Relaxed structures from a DFT study of these cases:
- bis(ethylbenzene)molybdenum adsorbed on a full inhibitor layer of butanal (bound by butanal → C4H8O*; 0.9 per nm²) on amorphous Si3N4 with 4.3 NH2 and 4.3 NH per nm²
- the reaction Mo(PhEt)2 → Mo(PhEt)* + PhEt (Mo(PhEt)2 = bis(ethylbenzene)molybdenum) at a full inhibitor layer of butanal (bound by butanal → C4H8O*; 0.9 per nm²) on amorphous Si3N4 with 4.3 NH2 and 4.3 NH per nm²
- the reaction [C4H8O]* + Mo(PhEt)2 → [C4H8O]Mo(PhEt)* + PhEt (Mo(PhEt)2 = bis(ethylbenzene)molybdenum) at a full inhibitor layer of butanal (bound by butanal → C4H8O*; 0.9 per nm²) on amorphous Si3N4 with 4.3 NH2 and 4.3 NH per nm²

They can include metastable forms and reference structures, such as a clean host or a free molecule. Learned potentials proposed many of the starting structures, and made any amorphous part.

A slab (C12H46MoN46OSi31), relaxed in r2SCAN+rVV10 with the first 39 atoms held:
137
Lattice="10.7284 0 0 0.5929 10.8538 0 0 0 27.5" pbc="T T F"
H 2.188 4.547 6
H 5.754 2.33 6.18
H 10.494 4.261 6.169
H 3.997 7.335 6.398
H 6.981 8.052 6.417
H 3.483 2.948 6.589
H 6.258 10.457 6.727
H 5.228 4.859 6.786
Si 1.007 4.577 6.898
H 1.956 8.568 7.009
H 10.335 1.802 7.178
N 3.734 6.919 7.282
Si 5.192 1.868 7.478
N 3.711 2.662 7.536
N 8.811 6.255 7.483
H 2.967 10.382 7.474
N 5.474 0.144 7.553
H 8.732 0.884 7.605
H 11.187 8.916 7.608
N 0.959 6.191 7.706
Si 7.428 7.49 7.714
N 8.138 0.096 7.828
Si 4.791 5.75 7.882
Si 2.231 7.385 7.867
N 10.335 8.554 8.019
N 1.193 3.546 8.275
Si 10.277 6.88 8.401
N 3.258 10.443 8.433
Si 10.619 2.415 8.501
N 6.178 6.616 8.522
Si 6.697 0.455 8.707
N 6.376 2.136 8.839
Si 2.889 3.427 8.774
Si 9.291 9.658 8.783
Si 8.696 4.95 8.914
N 7.897 8.588 8.904
N 9.094 3.269 8.985
N 3.942 4.813 9.137
N 2.371 7.853 9.543
Si 2.242 0.802 9.611
N 0.531 1.12 9.588
Si 3.468 9.265 9.634
Si 7.495 3.033 9.825
N 9.788 5.989 9.794
N 7.269 4.738 9.878
N 3.073 2.272 10.006
N 4.983 8.678 9.974
Si 6.639 8.931 10.019
Si 6.401 6.185 10.202
N 7.139 10.54 10.323
N 9.733 10.458 10.339
Si 3.893 5.103 10.82
N 3.348 10.556 10.817
Si 10.576 0.217 11.016
Si 1.961 7.098 11.13
N 6.943 7.594 11.089
N 4.985 6.284 11.206
N 2.282 5.365 11.309
N 7.793 2.472 11.448
Si 10.011 5.782 11.455
Si 8.446 10.326 11.48
Si 3.655 2.479 11.625
N 4.652 3.822 11.63
Si 4.771 7.953 11.582
N 10.495 4.147 11.8
N 11.107 7.081 11.816
N 3.088 8.021 12.08
N 0.876 9.694 12.092
N 4.768 1.285 12.155
Si 9.454 2.779 12.235
Si 4.387 10.736 12.229
N 10.546 1.416 12.268
N 8.85 8.84 12.259
Si 1.41 4.277 12.404
Si 6.478 1.752 12.511
H 5.003 4.163 12.518
N 8.661 6.027 12.482
Si 7.831 7.51 12.535
N 2.248 2.761 12.611
Si 10.48 8.498 12.601
N 5.279 9.317 12.561
N 7.443 0.399 12.878
Si 2.315 9.326 12.983
N 2.424 0.045 13.315
Si 1.326 1.424 13.277
H 8.69 5.531 13.375
H 5.628 9.112 13.492
H 7.881 10.653 13.678
N 9.118 3.06 13.944
N 6.233 2.66 14.017
N 1.19 4.843 14.024
N 6.952 7.583 14.012
H 5.243 2.812 14.182
H 0.686 5.712 14.168
O 10.388 8.276 14.247
H 9.908 3.606 14.295
H 9.173 2.161 14.433
H 6.703 6.664 14.384
H 2.243 7.55 14.487
N 1.98 8.529 14.472
H 1.974 4.786 14.66
H 7.474 8.058 14.74
H 6.502 2.051 14.827
N 0.882 1.585 14.929
C 0.717 8.753 15.109
H 0.577 9.838 15.224
H 0.583 2.475 15.299
H 4.002 4.284 15.301
Mo 7.573 3.894 15.376
H 1.556 1.165 15.554
H 8.607 6.642 15.99
H 3.992 5.861 16.087
C 3.829 4.794 16.255
H 6.115 6.409 16.3
C 8.192 5.747 16.438
H 0.89 7.03 16.365
H 2.782 4.658 16.541
C 0.58 8.08 16.461
C 6.775 5.593 16.574
H 3.28 9.078 16.627
H 10.141 4.816 16.682
H 10.246 8.068 16.711
C 9.07 4.705 16.819
C 6.217 4.395 17.097
C 8.526 3.495 17.319
C 4.741 4.236 17.342
H 4.527 3.17 17.471
C 7.113 3.356 17.466
H 3.161 7.573 17.534
C 2.869 8.626 17.529
H 9.175 2.657 17.554
C 1.351 8.764 17.59
H 1.075 9.825 17.605
H 6.709 2.408 17.808
H 4.478 4.712 18.297
H 3.334 9.098 18.397
H 0.995 8.35 18.537

A slab (C20H56MoN46OSi31), relaxed in r2SCAN+rVV10 with the first 39 atoms held:
155
Lattice="10.7284 0 0 0.5929 10.8538 0 0 0 27.5" pbc="T T F"
H 2.188 4.547 6
H 5.754 2.33 6.18
H 10.494 4.261 6.169
H 3.997 7.335 6.398
H 6.981 8.052 6.417
H 3.483 2.948 6.589
H 6.258 10.457 6.727
H 5.228 4.859 6.786
Si 1.007 4.577 6.898
H 1.956 8.568 7.009
H 10.335 1.802 7.178
N 3.734 6.919 7.282
Si 5.192 1.868 7.478
N 3.711 2.662 7.536
N 8.811 6.255 7.483
H 2.967 10.382 7.474
N 5.474 0.144 7.553
H 8.732 0.884 7.605
H 11.187 8.916 7.608
N 0.959 6.191 7.706
Si 7.428 7.49 7.714
N 8.138 0.096 7.828
Si 4.791 5.75 7.882
Si 2.231 7.385 7.867
N 10.335 8.554 8.019
N 1.193 3.546 8.275
Si 10.277 6.88 8.401
N 3.258 10.443 8.433
Si 10.619 2.415 8.501
N 6.178 6.616 8.522
Si 6.697 0.455 8.707
N 6.376 2.136 8.839
Si 2.889 3.427 8.774
Si 9.291 9.658 8.783
Si 8.696 4.95 8.914
N 7.897 8.588 8.904
N 9.094 3.269 8.985
N 3.942 4.813 9.137
N 2.371 7.853 9.543
Si 2.224 0.797 9.613
N 0.511 1.115 9.598
Si 3.458 9.268 9.638
Si 7.501 3.032 9.832
N 9.796 5.997 9.796
N 7.273 4.746 9.886
N 3.055 2.26 9.999
N 4.975 8.675 9.95
Si 6.623 8.943 9.986
Si 6.386 6.181 10.199
N 9.73 10.418 10.347
N 7.131 10.538 10.316
Si 3.887 5.093 10.824
N 3.323 10.552 10.826
Si 10.554 0.219 11.03
Si 1.977 7.107 11.138
N 6.886 7.629 11.113
N 4.981 6.275 11.208
N 2.279 5.372 11.309
N 7.812 2.471 11.438
Si 10.046 5.775 11.452
Si 8.434 10.313 11.478
Si 3.642 2.453 11.623
N 4.616 3.797 11.592
Si 4.811 7.956 11.572
N 10.518 4.14 11.777
N 0.392 7.086 11.851
N 3.115 8.047 12.072
N 0.855 9.694 12.127
N 4.755 1.262 12.183
N 10.505 1.408 12.289
Si 9.449 2.799 12.262
N 8.835 8.813 12.289
Si 4.357 10.727 12.25
Si 1.424 4.251 12.397
Si 6.475 1.765 12.504
H 5.091 4.003 12.469
N 8.697 6.023 12.483
Si 7.832 7.465 12.519
N 2.227 2.718 12.609
Si 10.474 8.493 12.632
N 5.242 9.295 12.637
N 7.381 0.362 12.835
Si 2.298 9.312 13.001
H 6.174 9.541 12.958
H 8.499 5.263 13.129
N 2.403 0.022 13.339
Si 1.285 1.394 13.291
H 8.022 10.724 13.741
N 6.217 2.896 13.756
N 9.067 3.306 13.879
N 1.238 4.833 14.013
H 6.984 3.436 14.129
N 7.019 7.443 14.065
H 0.799 5.733 14.154
H 6.076 7.806 14.154
H 9.841 3.812 14.304
O 10.31 8.315 14.313
H 2.264 7.437 14.363
N 1.947 8.397 14.424
H 8.688 2.639 14.54
H 5.527 2.685 14.46
H 7.05 6.53 14.514
H 1.981 4.677 14.679
N 0.794 1.493 14.919
H 5.926 0.467 15.081
H 4.766 9.446 15.094
H 10.824 2.141 15.242
C 0.759 8.551 15.183
Mo 8.272 8.913 15.41
H 8.377 0.949 15.504
H 0.653 9.59 15.506
H 1.488 1.298 15.625
H 3.97 4.761 15.553
H 3.951 3.025 15.84
C 7.086 10.719 15.788
C 7.877 0.143 16.03
H 0.872 6.578 16.01
H 5.804 6.156 16.234
C 4.968 9.395 16.168
C 4.164 3.993 16.311
C 0.651 7.597 16.353
C 6.423 9.642 16.438
H 4.701 8.382 16.493
H 3.743 0.571 16.558
C 6.321 5.266 16.586
H 3.016 10.246 16.595
C 5.613 4.069 16.71
H 10.33 7.605 16.668
H 8.186 6.296 16.824
C 7.666 5.344 16.932
C 4.061 10.411 16.865
C 9.194 10.218 16.97
C 6.279 2.956 17.224
H 2.172 4.126 17.179
H 10.241 10.426 17.167
H 5.757 2.009 17.325
H 2.592 7.816 17.267
C 7.168 8.838 17.335
C 8.321 4.222 17.428
C 3.217 4.179 17.496
C 1.539 7.942 17.54
C 7.621 3.031 17.583
C 8.542 9.116 17.588
H 9.368 4.284 17.705
H 6.695 7.985 17.813
H 1.415 9 17.791
H 8.113 2.146 17.97
H 3.383 5.146 17.974
H 4.157 10.353 17.952
H 3.383 3.404 18.247
H 9.097 8.462 18.254
H 1.249 6.027 18.525
C 1.204 7.093 18.76
H 10.923 7.306 19.117
H 1.895 7.282 19.583

A slab (C12H46MoN46OSi31), relaxed in r2SCAN+rVV10 with the first 39 atoms held:
137
Lattice="10.7284 0 0 0.5929 10.8538 0 0 0 27.5" pbc="T T F"
H 2.188 4.547 6
H 5.754 2.33 6.18
H 10.494 4.261 6.169
H 3.997 7.335 6.398
H 6.981 8.052 6.417
H 3.483 2.948 6.589
H 6.258 10.457 6.727
H 5.228 4.859 6.786
Si 1.007 4.577 6.898
H 1.956 8.568 7.009
H 10.335 1.802 7.178
N 3.734 6.919 7.282
Si 5.192 1.868 7.478
N 3.711 2.662 7.536
N 8.811 6.255 7.483
H 2.967 10.382 7.474
N 5.474 0.144 7.553
H 8.732 0.884 7.605
H 11.187 8.916 7.608
N 0.959 6.191 7.706
Si 7.428 7.49 7.714
N 8.138 0.096 7.828
Si 4.791 5.75 7.882
Si 2.231 7.385 7.867
N 10.335 8.554 8.019
N 1.193 3.546 8.275
Si 10.277 6.88 8.401
N 3.258 10.443 8.433
Si 10.619 2.415 8.501
N 6.178 6.616 8.522
Si 6.697 0.455 8.707
N 6.376 2.136 8.839
Si 2.889 3.427 8.774
Si 9.291 9.658 8.783
Si 8.696 4.95 8.914
N 7.897 8.588 8.904
N 9.094 3.269 8.985
N 3.942 4.813 9.137
N 2.371 7.853 9.543
Si 2.223 0.795 9.612
N 0.509 1.111 9.596
Si 3.463 9.265 9.636
Si 7.499 3.033 9.832
N 9.795 5.995 9.796
N 7.275 4.747 9.887
N 3.056 2.257 9.994
N 4.981 8.673 9.951
Si 6.629 8.944 9.993
Si 6.392 6.186 10.2
N 7.132 10.54 10.323
N 9.724 10.411 10.357
Si 3.89 5.099 10.823
N 3.328 10.55 10.822
Si 10.551 0.214 11.03
Si 1.972 7.109 11.133
N 6.907 7.628 11.113
N 4.987 6.279 11.21
N 2.279 5.375 11.305
N 7.806 2.475 11.442
Si 10.039 5.777 11.454
Si 8.431 10.317 11.498
Si 3.642 2.459 11.615
N 4.619 3.801 11.588
Si 4.806 7.958 11.573
N 10.508 4.142 11.787
N 0.387 7.088 11.844
N 3.112 8.049 12.058
N 0.853 9.692 12.129
N 4.752 1.269 12.18
Si 4.359 10.731 12.246
N 10.509 1.408 12.283
Si 9.447 2.792 12.26
N 8.834 8.826 12.337
Si 1.42 4.256 12.391
Si 6.465 1.771 12.51
H 5.09 4.01 12.465
N 8.697 6.026 12.493
Si 7.83 7.47 12.534
N 2.226 2.728 12.594
Si 10.48 8.488 12.649
N 5.236 9.295 12.635
N 7.371 0.373 12.854
Si 2.306 9.321 12.986
H 6.149 9.525 13.017
H 8.482 5.263 13.126
N 2.398 0.034 13.324
Si 1.291 1.406 13.283
N 6.201 2.901 13.774
H 8.011 10.762 13.782
N 9.058 3.237 13.901
N 1.236 4.831 14.011
H 0.782 5.725 14.148
N 7.02 7.44 14.077
H 7.008 3.362 14.173
H 6.093 7.828 14.207
H 9.828 3.758 14.315
H 2.318 7.448 14.332
O 10.357 8.271 14.329
N 1.988 8.402 14.405
H 8.805 2.47 14.514
H 5.493 2.68 14.458
H 7.062 6.542 14.546
H 2.005 4.714 14.656
N 0.836 1.532 14.921
H 5.056 10.617 15.038
C 0.815 8.524 15.185
H 0.268 2.29 15.262
H 6.578 0.852 15.388
Mo 8.351 8.922 15.374
H 0.685 9.556 15.526
H 1.559 1.298 15.586
H 4.71 9.018 15.652
C 5.13 9.992 15.933
C 6.918 0.013 15.991
H 0.994 6.541 15.957
H 8.991 0.725 16.133
C 0.801 7.549 16.342
C 6.565 9.859 16.341
C 8.87 10.814 16.424
H 3.21 10.641 16.715
H 10.523 7.535 16.767
H 2.835 7.883 16.963
C 4.257 10.603 17.03
C 7.012 8.754 17.109
C 9.284 9.729 17.231
H 3.999 0.76 17.275
H 6.327 7.939 17.33
C 1.835 7.886 17.409
C 8.366 8.688 17.551
H 10.312 9.668 17.569
H 1.67 8.908 17.765
H 4.308 10.01 17.946
H 8.704 7.821 18.11
H 1.959 5.891 18.255
C 1.78 6.918 18.583
H 0.8 6.944 19.064
H 2.53 7.163 19.336
